Relaxed point defects in Ti4MoC5 (R-3m)

Each is one defect in a periodic cell, named by the atoms that it adds and removes. Nearby atoms may have rearranged, and its site needn't be the most stable one. Unless it was free, the lattice is the bulk crystal's, which may come from another functional.

Ir in place of one Ti atom (C45IrMo9Ti35), relaxed in r2SCAN:
90
Lattice="4.5838 7.9393 0 -9.1676 0 0 -13.7513 -9.7036 12.5527" pbc="T T T"
Mo -4.583 2.664 0.005
Mo -6.094 5.287 0.006
Mo -3.063 5.292 0.006
Mo 0 5.308 0.014
Mo -1.514 7.931 0.003
Mo 1.522 7.935 0.003
C -7.638 0.884 1.265
C -4.581 0.883 1.266
C -1.524 0.884 1.266
C -6.107 3.531 1.264
C -3.056 3.531 1.263
C 0.003 3.53 1.27
C -4.581 6.177 1.266
C -1.524 6.178 1.273
C 1.529 6.178 1.271
Ti -10.694 -0.881 2.524
Ti -7.636 -0.881 2.524
Ti -4.582 -0.878 2.54
Ti -9.165 1.768 2.531
Ti -6.11 1.767 2.526
Ti -3.053 1.767 2.527
Ti -7.634 4.411 2.529
Ti -4.581 4.414 2.541
Ti -1.529 4.412 2.529
C -10.691 -2.649 3.763
C -7.639 -2.649 3.763
C -4.581 -2.644 3.776
C -9.165 0.002 3.781
C -6.106 0.005 3.762
C -3.056 0.005 3.762
C -7.634 2.649 3.763
C -4.581 2.649 3.767
C -1.528 2.649 3.763
Ti -12.207 -1.754 5.047
Ti -9.165 -1.755 5.04
Ti -6.123 -1.754 5.047
Ti -10.687 0.882 5.04
Ti -7.642 0.882 5.039
Ti -4.581 0.887 5.032
Ti -9.165 3.515 5.046
Ti -6.109 3.529 5.031
Ti -3.053 3.529 5.031
C -15.277 -3.527 6.282
C -12.22 -3.527 6.282
C -9.165 -3.513 6.285
C -13.749 -0.88 6.282
C -10.711 -0.89 6.26
C -7.618 -0.891 6.259
C -12.209 1.758 6.282
C -9.165 1.787 6.259
C -6.121 1.758 6.282
Ti -15.271 -5.297 7.525
Ti -12.226 -5.297 7.525
Ti -9.165 -5.291 7.525
Ti -13.748 -2.646 7.524
Ti -10.69 -2.64 7.523
Ti -7.639 -2.64 7.523
Ti -12.213 -0.001 7.524
Ir -9.164 0.001 7.51
Ti -6.117 -0.001 7.524
C -16.806 -4.411 8.787
C -13.749 -4.424 8.784
C -10.691 -4.411 8.787
C -15.288 -1.756 8.785
C -12.208 -1.756 8.784
C -9.165 -1.779 8.8
C -13.749 0.885 8.788
C -10.707 0.892 8.8
C -7.622 0.892 8.8
Ti -16.791 -6.182 10.006
Ti -13.749 -6.179 10.021
Ti -10.706 -6.183 10.003
Ti -15.275 -3.527 10.031
Ti -12.222 -3.527 10.034
Ti -9.165 -3.512 10.006
Ti -13.749 -0.884 10.031
Ti -10.688 -0.879 10.018
Ti -7.641 -0.88 10.021
C -19.858 -7.94 11.291
C -16.806 -7.94 11.291
C -13.749 -7.938 11.266
C -18.332 -5.292 11.272
C -15.276 -5.289 11.292
C -12.221 -5.289 11.292
C -16.802 -2.647 11.289
C -13.748 -2.645 11.283
C -10.695 -2.647 11.289
Mo -13.751 -9.688 12.546
Mo -15.261 -7.065 12.546
Mo -12.233 -7.06 12.546

Ir in place of one Mo atom (C45IrMo8Ti36), relaxed in r2SCAN:
90
Lattice="4.5838 7.9393 0 -9.1676 0 0 -13.7513 -9.7036 12.5527" pbc="T T T"
Ir -9.067 0.058 0.018
Mo -4.539 2.673 0.013
Mo -1.603 2.742 0.008
Mo -3.012 5.179 0.006
Mo 3.009 5.266 0.009
Mo 1.48 7.912 0.011
C -1.518 0.889 1.221
C -4.573 6.18 1.221
C -7.613 0.897 1.293
C -4.583 0.876 1.254
C -6.116 3.533 1.254
C -3.074 3.519 1.327
C -0.007 3.523 1.261
C -1.536 6.172 1.26
C 1.53 6.176 1.273
Ti -10.687 -0.877 2.509
Ti -7.636 -0.887 2.524
Ti -4.577 -0.884 2.535
Ti -9.169 1.769 2.525
Ti -6.101 1.77 2.545
Ti -3.048 1.775 2.539
Ti -7.637 4.417 2.534
Ti -4.571 4.412 2.54
Ti -1.53 4.409 2.532
C -9.166 0.001 3.745
C -10.692 -2.642 3.76
C -7.641 -2.641 3.764
C -4.579 -2.644 3.765
C -6.107 0.001 3.767
C -3.05 0.001 3.76
C -7.637 2.65 3.766
C -4.582 2.647 3.762
C -1.524 2.642 3.764
Ti -12.217 -1.762 5.034
Ti -9.164 -1.761 5.029
Ti -6.108 -1.76 5.032
Ti -10.692 0.883 5.024
Ti -7.634 0.884 5.031
Ti -4.577 0.883 5.036
Ti -9.16 3.532 5.031
Ti -6.109 3.536 5.036
Ti -3.049 3.533 5.046
C -15.276 -3.526 6.277
C -12.217 -3.525 6.274
C -9.164 -3.525 6.281
C -13.745 -0.88 6.279
C -10.691 -0.882 6.278
C -7.637 -0.878 6.273
C -12.22 1.767 6.277
C -9.162 1.764 6.277
C -6.108 1.767 6.28
Ti -15.274 -5.292 7.512
Ti -12.213 -5.292 7.515
Ti -9.163 -5.29 7.523
Ti -13.744 -2.639 7.516
Ti -10.689 -2.643 7.531
Ti -7.636 -2.645 7.526
Ti -12.217 0.003 7.524
Ti -9.165 0.003 7.523
Ti -6.107 0.003 7.521
C -16.805 -4.409 8.787
C -13.739 -4.404 8.792
C -10.694 -4.406 8.798
C -15.28 -1.756 8.788
C -12.218 -1.765 8.798
C -9.161 -1.76 8.809
C -13.748 0.884 8.793
C -10.693 0.884 8.785
C -7.632 0.877 8.789
Ti -16.8 -6.17 10.002
Ti -13.75 -6.16 10.015
Ti -10.694 -6.175 10.031
Ti -15.265 -3.536 10.015
Ti -12.217 -3.526 10.001
Ti -13.751 -0.882 10.031
Ti -7.636 -0.88 9.999
Ti -9.158 -3.529 10.053
Ti -10.693 -0.875 10.052
C -15.266 -5.286 11.244
C -19.878 -7.948 11.305
C -16.807 -7.932 11.291
C -13.76 -7.916 11.295
C -18.329 -5.296 11.291
C -12.22 -5.295 11.286
C -16.791 -2.665 11.294
C -13.752 -2.641 11.287
C -10.674 -2.634 11.335
Mo -12.279 -7.103 12.538
Mo -13.745 -4.407 12.544
Mo -15.351 -1.79 12.536

Ir in place of one C atom (C44IrMo9Ti36), relaxed in r2SCAN:
90
Lattice="4.5838 7.9393 0 -9.1676 0 0 -13.7513 -9.7036 12.5527" pbc="T T T"
Mo -4.58 2.574 0.01
Mo -2.992 5.332 0.01
Mo 2.997 5.334 0.011
Mo -7.435 2.765 0.132
Mo -1.726 2.765 0.132
Mo -4.581 7.709 0.133
C -7.627 0.877 1.297
C -4.581 0.877 1.256
C -1.535 0.877 1.297
C -6.075 3.55 1.335
C -3.087 3.55 1.336
C 0.003 3.541 1.296
C -4.581 6.137 1.339
C -1.52 6.179 1.255
C 1.526 6.179 1.255
Ti -4.581 -0.882 2.476
Ti -9.165 1.765 2.484
Ti -4.581 4.412 2.541
Ti -10.705 -0.88 2.58
Ti -7.625 -0.88 2.581
Ti -6.105 1.753 2.583
Ti -3.057 1.753 2.583
Ti -7.646 4.421 2.585
Ti -1.517 4.42 2.585
C -10.706 -2.638 3.786
C -7.623 -2.638 3.786
C -4.581 -2.648 3.761
C -9.165 -0.005 3.782
C -6.111 0.002 3.765
C -3.052 0.002 3.765
C -4.581 2.631 3.789
C -7.63 2.651 3.781
C -1.532 2.651 3.781
Ti -12.22 -1.759 5.027
Ti -9.165 -1.762 5.036
Ti -6.11 -1.759 5.027
Ti -10.685 0.887 5.031
Ti -7.644 0.886 5.031
Ti -4.581 0.886 5.027
Ti -9.165 3.517 5.031
Ti -6.105 3.526 5.034
Ti -3.058 3.526 5.034
C -15.275 -3.527 6.273
C -12.222 -3.527 6.273
C -9.165 -3.529 6.269
C -10.696 -0.881 6.264
C -7.633 -0.881 6.264
C -4.581 -0.88 6.264
C -9.165 1.768 6.253
C -6.107 1.766 6.274
C -3.055 1.766 6.273
Ti -15.299 -5.286 7.492
Ti -12.198 -5.286 7.492
Ti -9.165 -5.293 7.537
Ti -10.688 -2.663 7.492
Ti -7.641 -2.663 7.492
Ti -13.749 -2.647 7.477
Ti -12.233 0.018 7.488
Ti -9.165 -0.002 7.5
Ti -6.096 0.018 7.488
C -9.165 -1.781 8.739
C -10.709 0.894 8.739
C -7.621 0.894 8.739
C -16.808 -4.411 8.777
C -13.748 -4.382 8.767
C -10.689 -4.41 8.777
C -15.252 -1.776 8.767
C -12.245 -1.777 8.767
C -13.749 0.888 8.778
Ti -13.748 -6.057 9.872
Ti -10.795 -0.938 9.873
Ti -7.535 -0.938 9.873
Ti -16.804 -6.173 10.033
Ti -10.692 -6.173 10.034
Ti -15.276 -3.526 10.023
Ti -12.22 -3.527 10.022
Ti -9.165 -3.525 10.029
Ti -13.748 -0.878 10.018
C -19.843 -7.927 11.28
C -16.821 -7.927 11.28
Ir -13.748 -7.939 11.318
C -18.332 -5.291 11.306
C -15.293 -5.282 11.281
C -12.203 -5.281 11.281
C -16.805 -2.663 11.281
C -10.692 -2.663 11.281
C -13.748 -2.645 11.328
Mo -19.96 -9.641 12.545
Mo -16.705 -9.641 12.545
Mo -13.748 -4.529 12.546
